Relaxed structures from a DFT study of an N dangling bond (backed by two Si) near the interface of Si3N4 on the polar faces of Al0.25Ga0.75N

They can include metastable forms and reference structures, such as a clean host or a free molecule. Learned potentials proposed many of the starting structures, and made any amorphous part.

A reaction's end (Al20Ga55H22N146Si50, net moment 1 μB), relaxed in r2SCAN:
293
Lattice="11.4786 0 0 -0.4415 11.4701 0 -0.3003 -0.2072 23.7841" pbc="T T T"
H 7.271 10.324 0.015
N 10.197 1.201 0.474
N 0.042 6.631 0.536
N 9.174 4.408 0.678
N 6.991 1.982 0.777
N 3.832 2.716 0.832
N 0.75 3.522 0.836
N 6.09 5.027 0.762
N 2.126 8.9 0.832
N 10.563 9.682 0.813
N 4.304 11.081 0.775
N 1.637 0.418 0.939
N 3.103 5.807 0.937
N 8.304 7.372 0.913
N 5.244 8.044 0.902
N 7.468 10.425 1
Ga 8.741 2.499 1.24
Ga 10.14 7.859 1.324
Al 9.25 10.969 1.308
Ga 6.536 0.28 1.42
Ga 3.36 0.895 1.434
Al 0.405 1.68 1.351
Ga 5.689 3.19 1.393
Ga 10.951 4.873 1.395
Ga 7.835 5.573 1.44
Al 4.764 6.271 1.443
Ga 1.793 7.051 1.366
Al 0.841 10.189 1.405
Ga 2.579 4.099 1.451
Ga 6.987 8.634 1.535
Ga 3.903 9.331 1.489
N 8.791 2.517 3.248
N 9.229 10.94 3.225
N 0.36 1.757 3.266
N 10.966 4.847 3.307
N 10.104 7.844 3.284
N 0.863 10.078 3.316
N 6.529 0.209 3.366
N 3.493 0.957 3.379
N 5.665 3.323 3.351
N 2.578 4.059 3.399
N 7.826 5.549 3.362
N 4.827 6.332 3.365
N 1.739 7.115 3.363
N 6.949 8.616 3.443
N 3.9 9.323 3.414
Ga 1.686 0.447 3.914
Ga 10.1 1.244 3.936
Ga 6.999 2.016 3.928
Ga 9.203 4.288 3.946
Al 3.045 5.833 3.918
Ga 10.549 9.651 3.922
Ga 3.905 2.756 3.982
Ga 0.807 3.52 3.96
Al 6.089 5.059 3.969
Ga -0.029 6.612 3.983
Ga 8.333 7.345 3.969
Al 5.218 8.081 4.009
Al 2.14 8.858 3.989
Ga 7.457 10.436 3.963
Ga 4.347 11.145 4.029
N 3.003 5.85 5.844
N 1.698 0.464 5.887
N 10.101 1.231 5.889
N 6.992 1.96 5.899
N 3.9 2.754 5.924
N 0.779 3.548 5.916
N 9.255 4.302 5.895
N 6.109 5.046 5.854
N -0.025 6.561 5.932
N 8.336 7.362 5.904
N 5.195 8.134 5.889
N 2.169 8.856 5.89
N 10.539 9.654 5.873
N 7.426 10.459 5.914
N 4.374 11.132 5.981
Al 6.553 0.215 6.53
Ga 8.766 2.502 6.51
Ga 5.674 3.262 6.53
Ga 2.576 4.057 6.515
Al 10.985 4.807 6.513
Ga 7.876 5.56 6.492
Ga 4.779 6.325 6.515
Al 1.725 7.101 6.488
Ga 10.115 7.873 6.519
Ga 6.98 8.648 6.502
Al 3.896 9.369 6.522
Ga 0.837 10.148 6.541
Ga 9.214 10.919 6.536
Ga 3.459 0.967 6.557
Ga 0.389 1.741 6.553
N 6.546 0.218 8.434
N 10.993 4.797 8.408
N 7.831 5.555 8.428
N 1.731 7.104 8.378
N 6.951 8.632 8.447
N 3.925 9.334 8.412
N 3.432 1.007 8.519
N 0.425 1.708 8.529
N 8.765 2.504 8.454
N 5.638 3.287 8.489
N 2.622 4.016 8.476
N 4.834 6.322 8.474
N 10.107 7.905 8.455
N 0.853 10.197 8.51
N 9.219 10.92 8.485
Ga 9.203 4.315 9.027
Al 6.112 5.037 9.048
Ga -0.034 6.608 9.02
Ga 8.318 7.361 9.01
Al 5.227 8.098 9.03
Ga 10.093 1.236 9.107
Ga 6.987 2.001 9.092
Al 3.905 2.763 9.098
Ga 0.849 3.534 9.109
Ga 3.027 5.825 9.088
Ga 2.155 8.867 9.12
Ga 7.44 10.413 9.091
Ga 4.318 11.138 9.064
Al 1.73 0.456 9.157
Ga 10.565 9.685 9.167
N 6.131 5.006 10.941
N -0.011 6.644 10.943
N 8.342 7.38 10.919
N 5.214 8.099 10.918
N 3.91 2.774 10.998
N 9.198 4.314 10.952
N 2.97 5.855 11.035
N 4.274 11.057 11.005
N 1.702 0.472 11.081
N 10.088 1.306 11.061
N 7.048 1.985 11.065
N 0.83 3.522 11.113
N 2.172 8.826 11.089
N 7.456 10.42 11.055
N 10.561 9.727 11.157
Ga 10.968 4.878 11.523
Ga 6.481 0.168 11.594
Al 0.379 1.739 11.576
Al 8.794 2.58 11.583
Ga 5.677 3.235 11.629
Ga 7.862 5.623 11.582
Ga 4.79 6.283 11.555
Ga 10.099 7.896 11.59
Ga 6.99 8.606 11.564
Al 3.925 9.277 11.611
Ga 3.49 0.977 11.702
Al 1.671 7.085 11.675
Ga 2.615 4.071 11.778
Ga 9.182 11.016 11.774
Ga 0.907 10.139 11.893
H 0.024 0.215 13.089
H 0.2 1.109 13.219
H 3.734 1.136 13.287
N 6.083 0.011 13.422
N 8.949 2.94 13.392
N 10.793 5.206 13.45
N 8.076 5.773 13.498
N 5.009 6.112 13.453
N 1.396 7.15 13.549
N 9.993 7.822 13.488
N 6.981 8.284 13.451
N 4.061 8.691 13.561
N 5.57 3.147 13.721
N 2.952 4.28 13.653
N 8.997 0.005 13.829
N 1.59 9.825 13.836
H 6.541 3.392 13.948
H -0.014 4.542 13.866
Si 9.149 4.567 13.934
Si 8.397 7.42 14.005
Si 5.49 7.621 14.044
H 4.26 9.626 13.957
Si -0.214 6.847 14.114
Si 4.555 4.66 14.208
H 0.448 2.658 14.286
Si 2.387 8.339 14.324
Si 5.579 1.344 14.442
H 9.292 10.969 14.373
Si 6.937 11.191 14.495
Si 8.816 1.723 14.58
N 0.547 3.392 14.994
Si 2.172 3.901 15.114
Si 0.878 10.595 15.112
N 7.233 1.396 15.153
N 1.498 0.807 15.366
N 9.2 4.32 15.602
N 10.656 10.634 15.56
N 3.359 2.731 15.702
N 8.465 7.863 15.714
N 4.639 0.456 15.77
N 10.089 1.834 15.77
N 5.687 7.652 15.757
N 6.573 10.177 15.792
N 4.702 4.83 15.942
N -0.386 6.795 15.868
Si 10.612 3.455 16.025
N 2.804 8.038 16.015
Si 3.003 1.171 16.137
Si -0.12 0.796 16.155
H 9.041 5.113 16.209
N 1.945 5.251 16.243
Si 7.032 8.59 16.296
Si 4.529 3.338 16.835
Si 9.803 7.587 16.752
Si 4.37 7.923 16.753
N 1.287 10.032 16.76
Si 5.255 10.862 16.781
H 6.413 2.062 16.922
Si 0.496 5.751 17.003
Si 3.438 5.391 17.052
Si -0.362 10.193 17.173
N 4.241 9.57 17.393
N 11.072 4.204 17.466
Si 2.506 9.161 17.455
N 5.687 2.361 17.58
H 6.808 6.043 17.69
N 2.579 1.35 17.786
N 10.303 8.909 17.808
N -0.149 0.313 17.878
N 9.396 6.431 17.941
N 6.848 0.119 18.033
N 4.054 6.695 17.954
N 7.082 8.765 18.01
N 3.484 4 18.05
H 2.032 0.611 18.199
N 0.604 6.74 18.443
H 8.735 2.135 18.52
Si 7.924 5.989 18.647
Si 7.366 10.357 18.738
Si 2.661 2.73 18.791
Si 10.058 3.882 18.906
Si 5.911 1.275 19.009
N 9.637 2.201 18.984
N 8.35 4.424 19.194
Si 10.564 6.508 19.225
N 2.102 8.845 19.193
Si 10.354 0.68 19.288
N 8.972 10.666 19.369
Si 10.105 9.291 19.507
Si 6.497 8.122 19.573
Si 4.271 6.274 19.676
N 4.972 -0.065 19.811
N 1.288 3.023 19.823
Si 1.603 7.263 19.796
N 10.924 4.973 19.932
N 3.802 2.302 19.979
N 5.421 4.9 20.017
N 2.561 5.854 20.131
N 7.495 6.858 20.101
N 4.889 7.92 20.127
N 6.394 2.475 20.23
N 9.898 7.763 20.177
N 6.633 9.751 20.175
Si 7.106 4.042 20.293
N 2.136 0.315 20.365
Si 1.713 10.059 20.439
Si 1.12 4.65 20.469
N -0.033 9.884 20.462
Si 4.888 3.369 20.609
Si 3.768 0.741 20.65
Si 4.777 9.734 20.659
Si 1.122 1.593 20.91
N 10.982 0.931 21.004
H -0.391 10.697 20.979
Si 8.69 7.368 21.324
N 0.704 7.365 21.417
H 0.164 8.23 21.377
N 3.134 9.875 21.533
Si 7.257 10.091 21.773
N 8.363 0.281 22.017
N 7.345 4.319 22.032
N 0.771 4.827 22.183
N 9.544 6.026 22.218
N 8.203 8.743 22.176
N 4.068 0.941 22.329
N 4.504 3.647 22.266
N 5.527 10.146 22.263
H 7.56 0.824 22.355
Si 9.803 1.255 22.377
N 1.664 2.294 22.395
N 10.104 3.034 22.378
H 5.469 6.141 22.39
Si -0.164 6.24 22.5
Si 8.955 4.403 22.687
Si 5.762 4.751 22.793
Si 4.047 10.828 22.81
Si 3.42 2.413 22.896
Si 0.367 3.348 22.896
H 1.903 8.673 23.595
H 10.211 9.452 23.573
H 7.946 7.325 23.686
H 4.974 7.896 23.665

A reaction's end (Al20Ga55H22N146Si50, net moment 1 μB), relaxed in r2SCAN:
293
Lattice="11.4786 0 0 -0.4415 11.4701 0 -0.3003 -0.2072 23.7841" pbc="T T T"
H 7.272 10.31 0.018
N 10.197 1.203 0.471
N 0.042 6.632 0.541
N 9.173 4.41 0.679
N 6.989 1.981 0.782
N 3.83 2.716 0.833
N 0.75 3.523 0.836
N 6.088 5.027 0.769
N 2.125 8.897 0.837
N 10.562 9.68 0.816
N 4.301 11.082 0.775
N 1.635 0.417 0.943
N 3.1 5.805 0.946
N 8.302 7.37 0.918
N 5.242 8.042 0.908
N 7.466 10.422 1.002
Ga 8.742 2.497 1.237
Al 0.403 1.679 1.35
Ga 10.14 7.856 1.328
Al 9.249 10.969 1.306
Ga 6.535 0.277 1.419
Ga 3.358 0.895 1.435
Ga 5.686 3.188 1.396
Ga 10.951 4.872 1.398
Ga 7.834 5.571 1.445
Al 4.762 6.268 1.45
Ga 1.79 7.048 1.373
Al 0.839 10.187 1.408
Ga 2.577 4.097 1.456
Ga 6.986 8.631 1.54
Ga 3.9 9.332 1.491
N 8.789 2.512 3.249
N 9.228 10.934 3.226
N 0.358 1.752 3.268
N 10.964 4.842 3.31
N 10.103 7.838 3.289
N 0.861 10.072 3.32
N 6.526 0.202 3.367
N 3.49 0.952 3.383
N 5.659 3.318 3.356
N 2.575 4.053 3.405
N 7.823 5.543 3.368
N 4.823 6.325 3.372
N 1.735 7.108 3.372
N 6.947 8.609 3.448
N 3.896 9.317 3.418
Ga 1.683 0.441 3.917
Ga 10.097 1.238 3.936
Ga 6.996 2.01 3.926
Ga 9.202 4.282 3.949
Al 3.04 5.824 3.926
Ga 10.547 9.645 3.925
Ga 3.9 2.751 3.989
Ga 0.804 3.514 3.965
Al 6.086 5.052 3.973
Ga -0.034 6.604 3.991
Ga 8.332 7.339 3.974
Al 5.215 8.074 4.011
Al 2.136 8.852 3.994
Ga 7.455 10.43 3.963
Ga 4.343 11.14 4.031
N 1.694 0.452 5.892
N 10.097 1.221 5.889
N 6.985 1.952 5.898
N 3.892 2.745 5.934
N 0.774 3.536 5.921
N 9.253 4.294 5.899
N 6.105 5.036 5.86
N 2.997 5.834 5.855
N -0.031 6.549 5.944
N 8.336 7.353 5.91
N 5.191 8.121 5.892
N 2.163 8.843 5.898
N 10.538 9.643 5.877
N 7.423 10.448 5.915
N 4.368 11.122 5.985
Al 6.549 0.205 6.526
Ga 8.76 2.492 6.507
Ga 5.669 3.252 6.534
Ga 2.564 4.042 6.531
Al 10.983 4.792 6.525
Ga 7.874 5.551 6.495
Ga 4.772 6.312 6.519
Al 1.72 7.087 6.495
Ga 10.114 7.866 6.532
Ga 6.977 8.636 6.501
Al 3.892 9.356 6.521
Ga 0.831 10.138 6.55
Ga 9.213 10.908 6.536
Ga 3.452 0.957 6.563
Ga 0.384 1.729 6.558
N 6.542 0.204 8.43
N 8.754 2.494 8.446
N 10.994 4.774 8.423
N 7.825 5.545 8.431
N 1.726 7.083 8.387
N 6.945 8.615 8.445
N 3.922 9.316 8.412
N 3.425 0.992 8.532
N 0.419 1.684 8.529
N 5.628 3.276 8.496
N 2.603 3.992 8.501
N 4.823 6.304 8.481
N 10.109 7.899 8.474
N 0.849 10.181 8.524
N 9.217 10.903 8.484
Ga 9.198 4.301 9.027
Ga -0.041 6.587 9.033
Ga 8.317 7.35 9.014
Al 5.224 8.08 9.029
Ga 10.084 1.226 9.105
Ga 6.982 1.987 9.089
Al 3.898 2.748 9.104
Al 6.108 5.025 9.051
Ga 3.018 5.802 9.094
Ga 2.153 8.846 9.116
Ga 7.438 10.396 9.079
Ga 4.317 11.119 9.051
Al 1.719 0.442 9.175
Ga 0.829 3.491 9.153
Ga 10.559 9.684 9.193
N 9.188 4.303 10.946
N 6.128 4.998 10.947
N 8.346 7.372 10.921
N 5.212 8.073 10.918
N 10.058 1.293 11.033
N 3.905 2.757 11.021
N -0.017 6.621 10.955
N 7.452 10.395 11.035
N 4.28 11.026 10.994
N 1.715 0.436 11.104
N 7.032 1.967 11.061
N 2.964 5.821 11.057
N 2.181 8.789 11.084
N 0.804 3.454 11.167
N 10.562 9.745 11.209
Ga 10.958 4.844 11.549
Ga 6.488 0.14 11.578
Al 8.783 2.57 11.576
Ga 5.684 3.23 11.635
Ga 7.868 5.614 11.584
Ga 4.789 6.264 11.559
Ga 10.1 7.889 11.606
Ga 6.99 8.59 11.561
Al 3.93 9.251 11.608
Ga 3.513 0.941 11.668
Al 0.335 1.645 11.723
Al 1.663 7.059 11.681
Ga 2.589 4.037 11.756
Ga 9.145 11.031 11.779
Ga 0.938 10.103 11.873
H 0.006 1.089 13.199
H 2.174 2.184 13.153
H 4.004 1.139 13.283
N 6.11 -0.075 13.397
N 8.909 2.946 13.377
N 6.974 8.276 13.448
H 1.606 1.873 13.546
N 10.774 5.177 13.454
N 8.049 5.767 13.5
N 4.982 6.117 13.469
N 9.993 7.799 13.497
N 1.403 7.111 13.56
N 4.048 8.687 13.557
N 5.587 3.16 13.72
N 2.986 4.304 13.716
N 9.02 -0.011 13.798
N 1.558 9.807 13.814
H 6.569 3.373 13.936
H -0.07 4.446 13.912
Si 9.13 4.561 13.94
H 4.249 9.626 13.943
Si 8.391 7.408 14.01
Si -0.226 6.798 14.121
Si 5.482 7.637 14.051
Si 4.635 4.66 14.264
Si 2.376 8.33 14.325
H 9.332 10.983 14.349
Si 5.554 1.284 14.36
Si 6.964 11.171 14.479
Si 8.82 1.727 14.565
N 0.494 3.48 15
N 7.22 1.371 15.096
Si 0.877 10.599 15.1
Si 2.048 3.946 15.187
N 1.525 0.803 15.35
N 10.657 10.667 15.52
N 9.174 4.318 15.604
N 4.634 0.473 15.738
N 3.32 2.795 15.677
N 8.46 7.862 15.713
N 10.043 1.844 15.793
N 5.681 7.665 15.759
N 6.583 10.179 15.792
N -0.388 6.786 15.871
Si 10.629 3.475 15.997
N 4.766 4.84 15.977
N 2.808 8.063 16.012
Si -0.116 0.848 16.087
Si 3.013 1.196 16.105
H 9.007 5.11 16.209
N 1.984 5.317 16.286
Si 7.034 8.594 16.301
Si 9.807 7.592 16.748
N 1.267 10.033 16.742
Si 4.547 3.348 16.834
Si 4.37 7.952 16.759
Si 5.263 10.881 16.767
H 6.403 2.042 16.895
Si 0.485 5.74 17.013
Si 3.477 5.412 17.077
Si -0.386 10.231 17.142
Si 2.495 9.185 17.447
N 4.234 9.6 17.385
N 11.04 4.218 17.481
N 5.684 2.346 17.561
H 6.801 6.062 17.699
N -0.145 0.348 17.842
N 2.595 1.38 17.758
N 10.295 8.935 17.784
N 9.388 6.455 17.949
N 6.851 0.129 18.025
N 3.504 3.999 18.043
N 4.085 6.72 17.965
N 7.077 8.774 18.013
H 1.968 0.667 18.109
H 8.785 2.142 18.415
N 0.592 6.754 18.447
Si 7.921 6.007 18.652
Si 7.372 10.37 18.732
Si 2.666 2.739 18.791
Si 10.05 3.895 18.909
Si 5.919 1.281 19.007
N 9.621 2.214 18.993
N 8.345 4.443 19.198
Si 10.558 6.519 19.231
N 2.104 8.859 19.184
Si 10.359 0.702 19.262
N 8.98 10.684 19.352
Si 10.11 9.307 19.489
Si 6.501 8.139 19.58
Si 4.276 6.3 19.691
N 4.98 -0.05 19.811
N 1.293 3.039 19.816
Si 1.596 7.277 19.788
N 10.916 4.986 19.945
N 3.802 2.314 19.98
N 5.417 4.918 20.024
N 2.563 5.872 20.12
N 7.493 6.875 20.11
N 4.893 7.943 20.139
N 6.39 2.491 20.22
N 9.898 7.785 20.175
N 6.641 9.771 20.174
N 2.139 0.332 20.349
Si 7.107 4.055 20.294
N -0.029 9.9 20.447
Si 1.714 10.076 20.425
Si 1.114 4.664 20.466
Si 3.77 0.751 20.648
Si 4.887 3.382 20.609
Si 4.781 9.752 20.659
Si 1.123 1.606 20.901
N 10.984 0.949 20.989
H -0.391 10.714 20.961
Si 8.693 7.389 21.326
N 0.705 7.378 21.419
H 0.163 8.242 21.377
N 3.134 9.892 21.525
Si 7.259 10.108 21.773
N 8.364 0.296 22.013
N 7.345 4.325 22.036
N 0.775 4.837 22.184
N 9.543 6.041 22.222
N 8.203 8.761 22.182
N 4.066 0.95 22.329
N 4.504 3.654 22.268
N 5.528 10.161 22.263
H 7.561 0.841 22.351
Si 9.806 1.266 22.365
N 1.664 2.302 22.391
N 10.107 3.045 22.378
H 5.471 6.147 22.401
Si -0.163 6.25 22.5
Si 8.956 4.413 22.688
Si 5.762 4.755 22.798
Si 4.044 10.836 22.808
Si 3.418 2.419 22.895
Si 0.369 3.357 22.895
H 1.898 8.668 23.599
H 10.208 9.449 23.576
H 7.945 7.318 23.691
H 4.971 7.891 23.671

A reaction's end (Al20Ga55H22N146Si50, net moment 1 μB), relaxed in r2SCAN:
293
Lattice="11.4786 0 0 -0.4415 11.4701 0 -0.3003 -0.2072 23.7841" pbc="T T T"
H 7.243 10.328 0.015
N 10.19 1.203 0.472
N 0.035 6.633 0.539
N 9.169 4.41 0.679
N 6.982 1.984 0.779
N 3.826 2.717 0.834
N 0.742 3.524 0.838
N 6.084 5.031 0.767
N 2.117 8.901 0.832
N 10.553 9.683 0.81
N 4.297 11.082 0.776
N 1.628 0.419 0.941
N 3.094 5.807 0.94
N 8.295 7.373 0.912
N 5.235 8.044 0.901
N 7.457 10.426 0.997
Ga 8.734 2.501 1.235
Al 0.396 1.681 1.349
Ga 10.131 7.859 1.322
Al 9.239 10.97 1.3
Ga 6.527 0.283 1.421
Ga 3.352 0.896 1.431
Ga 5.681 3.193 1.392
Ga 10.944 4.875 1.395
Ga 7.829 5.575 1.441
Al 4.756 6.272 1.443
Ga 1.784 7.051 1.367
Al 0.83 10.19 1.402
Ga 2.572 4.1 1.45
Ga 6.978 8.635 1.532
Ga 3.893 9.332 1.487
N 8.78 2.519 3.244
N 9.216 10.939 3.219
N 0.347 1.757 3.265
N 10.954 4.849 3.306
N 10.092 7.843 3.282
N 0.85 10.077 3.314
N 6.517 0.21 3.367
N 3.481 0.957 3.378
N 5.652 3.324 3.351
N 2.567 4.059 3.398
N 7.816 5.55 3.363
N 4.815 6.332 3.365
N 1.726 7.113 3.363
N 6.938 8.615 3.441
N 3.887 9.322 3.412
Ga 1.673 0.447 3.908
Ga 10.084 1.243 3.93
Ga 6.987 2.017 3.923
Ga 9.192 4.289 3.945
Al 3.032 5.831 3.916
Ga 10.533 9.65 3.916
Ga 3.893 2.757 3.98
Ga 0.794 3.522 3.956
Al 6.077 5.06 3.967
Ga -0.043 6.612 3.983
Ga 8.322 7.345 3.968
Al 5.207 8.08 4.005
Al 2.127 8.856 3.984
Ga 7.445 10.436 3.959
Ga 4.333 11.145 4.025
N 2.987 5.846 5.842
N 1.679 0.461 5.884
N 10.079 1.229 5.882
N 6.975 1.961 5.893
N 3.884 2.753 5.924
N 0.763 3.55 5.91
N 9.241 4.302 5.895
N 6.095 5.046 5.852
N -0.043 6.561 5.935
N 8.323 7.362 5.905
N 5.181 8.131 5.884
N 2.153 8.851 5.885
N 10.519 9.652 5.867
N 7.41 10.457 5.911
N 4.357 11.131 5.979
Al 6.538 0.217 6.52
Ga 3.44 0.967 6.55
Ga 0.365 1.744 6.536
Ga 8.747 2.502 6.506
Ga 5.66 3.263 6.525
Ga 2.557 4.055 6.514
Al 10.97 4.805 6.516
Ga 7.862 5.56 6.491
Ga 4.762 6.322 6.511
Al 1.709 7.096 6.484
Ga 10.1 7.875 6.524
Ga 6.965 8.646 6.498
Al 3.881 9.365 6.511
Ga 0.815 10.139 6.526
Ga 9.197 10.917 6.533
N 6.527 0.221 8.423
N 8.74 2.506 8.448
N 10.979 4.793 8.412
N 7.815 5.557 8.426
N 1.715 7.096 8.375
N 6.932 8.629 8.443
N 3.908 9.327 8.401
N 3.404 1.002 8.522
N 0.39 1.709 8.502
N 5.621 3.289 8.483
N 2.598 4.009 8.476
N 4.814 6.319 8.47
N 10.092 7.91 8.466
N 0.825 10.177 8.493
N 9.197 10.916 8.486
Ga 9.187 4.315 9.025
Al 6.095 5.039 9.047
Ga -0.051 6.604 9.022
Ga 8.301 7.362 9.011
Al 5.21 8.093 9.025
Ga 4.308 11.128 9.034
Al 1.673 0.445 9.105
Ga 10.067 1.238 9.101
Ga 6.966 2.003 9.094
Al 3.892 2.768 9.086
Ga 0.829 3.518 9.124
Ga 3.009 5.816 9.088
Ga 2.139 8.858 9.102
Ga 7.413 10.412 9.082
Ga 10.541 9.691 9.183
N 9.183 4.317 10.949
N 6.115 5.015 10.935
N -0.026 6.643 10.945
N 8.329 7.385 10.92
N 5.198 8.098 10.911
N 1.611 0.427 11.013
N 10.046 1.297 11.046
N 3.901 2.763 10.995
N 2.955 5.838 11.036
N 7.409 10.42 11.043
N 4.253 11.051 10.984
N 7.024 1.988 11.064
N 0.81 3.491 11.126
N 2.167 8.809 11.072
N 10.535 9.751 11.203
Ga 3.402 0.945 11.49
Ga 10.959 4.867 11.523
Ga 6.449 0.181 11.61
Al 0.327 1.703 11.634
Al 8.772 2.583 11.579
Ga 7.847 5.625 11.582
Ga 4.772 6.284 11.558
Ga 10.084 7.897 11.601
Ga 6.972 8.603 11.563
Al 3.914 9.272 11.606
Ga 5.672 3.25 11.657
Al 1.661 7.071 11.673
Ga 2.596 4.056 11.791
Ga 9.11 11.028 11.758
Ga 0.916 10.106 11.86
H 3.371 1.069 13.193
H 0.25 1.477 13.212
N 6.068 -0.004 13.437
N 8.948 2.947 13.384
N 10.797 5.203 13.45
N 8.073 5.774 13.497
N 4.979 6.155 13.455
N 1.395 7.157 13.545
N 9.99 7.817 13.495
N 6.98 8.294 13.45
N 4.053 8.724 13.555
N 5.644 3.267 13.699
N 2.978 4.254 13.661
N 9.005 0 13.806
H 4.051 1.425 13.75
N 1.566 9.839 13.809
H 6.612 3.526 13.914
H -0.012 4.535 13.868
Si 9.15 4.569 13.932
H 4.251 9.663 13.941
Si 8.392 7.42 14.008
Si 5.482 7.65 14.046
Si -0.213 6.844 14.116
Si 4.583 4.682 14.206
H 0.456 2.644 14.295
Si 2.384 8.352 14.315
H 9.305 10.973 14.353
Si 5.569 1.349 14.483
Si 6.936 11.188 14.496
Si 8.828 1.725 14.567
N 0.563 3.386 14.999
N 7.248 1.393 15.146
Si 2.191 3.887 15.125
Si 0.901 10.608 15.114
N 1.54 0.807 15.393
N 10.675 10.651 15.534
N 9.21 4.323 15.599
N 3.381 2.725 15.734
N 8.465 7.859 15.715
N 10.098 1.837 15.764
N 5.689 7.662 15.757
N 6.589 10.182 15.808
N 4.664 0.431 15.862
N 4.708 4.842 15.947
N -0.381 6.793 15.868
Si 10.624 3.457 16.022
N 2.812 8.053 16.004
Si -0.098 0.81 16.139
Si 3.036 1.162 16.189
H 9.051 5.114 16.208
N 1.952 5.249 16.245
Si 7.038 8.593 16.302
Si 9.807 7.585 16.75
Si 4.553 3.351 16.849
Si 4.372 7.922 16.755
N 1.289 10.02 16.755
Si 5.268 10.844 16.821
H 6.432 2.067 16.933
Si 0.502 5.749 17.004
Si 3.442 5.392 17.055
Si -0.364 10.198 17.154
N 4.253 9.548 17.426
N 11.075 4.206 17.467
Si 2.512 9.16 17.461
N 5.716 2.38 17.596
H 6.809 6.046 17.694
N 2.572 1.359 17.819
N 10.302 8.916 17.796
N -0.148 0.314 17.865
N 9.398 6.432 17.94
N 4.049 6.697 17.957
N 7.089 8.764 18.017
N 6.866 0.119 18.053
N 3.498 4.008 18.062
H 1.996 0.634 18.219
N 0.607 6.743 18.443
H 8.752 2.133 18.49
Si 7.928 5.991 18.649
Si 7.38 10.355 18.749
Si 2.667 2.744 18.805
Si 10.061 3.883 18.907
Si 5.929 1.28 19.019
N 9.64 2.202 18.982
N 8.352 4.426 19.196
Si 10.567 6.509 19.224
N 2.101 8.847 19.198
Si 10.361 0.683 19.281
N 8.983 10.666 19.372
Si 10.114 9.293 19.501
Si 6.499 8.121 19.578
Si 4.27 6.276 19.679
N 4.979 -0.056 19.816
N 1.288 3.031 19.83
Si 1.603 7.266 19.799
N 10.925 4.976 19.934
N 3.799 2.313 19.998
N 5.423 4.905 20.025
N 2.561 5.858 20.137
N 7.499 6.858 20.105
N 4.892 7.92 20.133
N 6.398 2.479 20.244
N 9.901 7.768 20.172
N 6.639 9.748 20.181
Si 7.108 4.049 20.296
N 2.139 0.318 20.376
Si 1.716 10.063 20.442
Si 1.119 4.655 20.474
N -0.028 9.887 20.463
Si 4.893 3.373 20.62
Si 3.772 0.748 20.654
Si 4.782 9.737 20.661
Si 1.124 1.598 20.913
N 10.984 0.937 21.001
H -0.39 10.7 20.976
Si 8.695 7.372 21.323
N 0.704 7.369 21.421
H 0.163 8.234 21.378
N 3.138 9.877 21.535
Si 7.261 10.091 21.777
N 8.364 0.283 22.013
N 7.345 4.327 22.037
N 0.769 4.831 22.188
N 9.545 6.03 22.218
N 8.21 8.745 22.18
H 7.557 0.829 22.34
N 4.07 0.945 22.334
N 4.505 3.653 22.276
N 5.53 10.149 22.267
Si 9.802 1.259 22.372
N 1.663 2.298 22.4
N 10.102 3.038 22.378
H 5.47 6.148 22.396
Si -0.166 6.244 22.502
Si 8.954 4.407 22.688
Si 5.761 4.757 22.797
Si 4.047 10.83 22.81
Si 3.419 2.416 22.897
Si 0.364 3.351 22.898
H 1.894 8.672 23.594
H 10.199 9.45 23.57
H 7.938 7.325 23.684
H 4.963 7.895 23.664
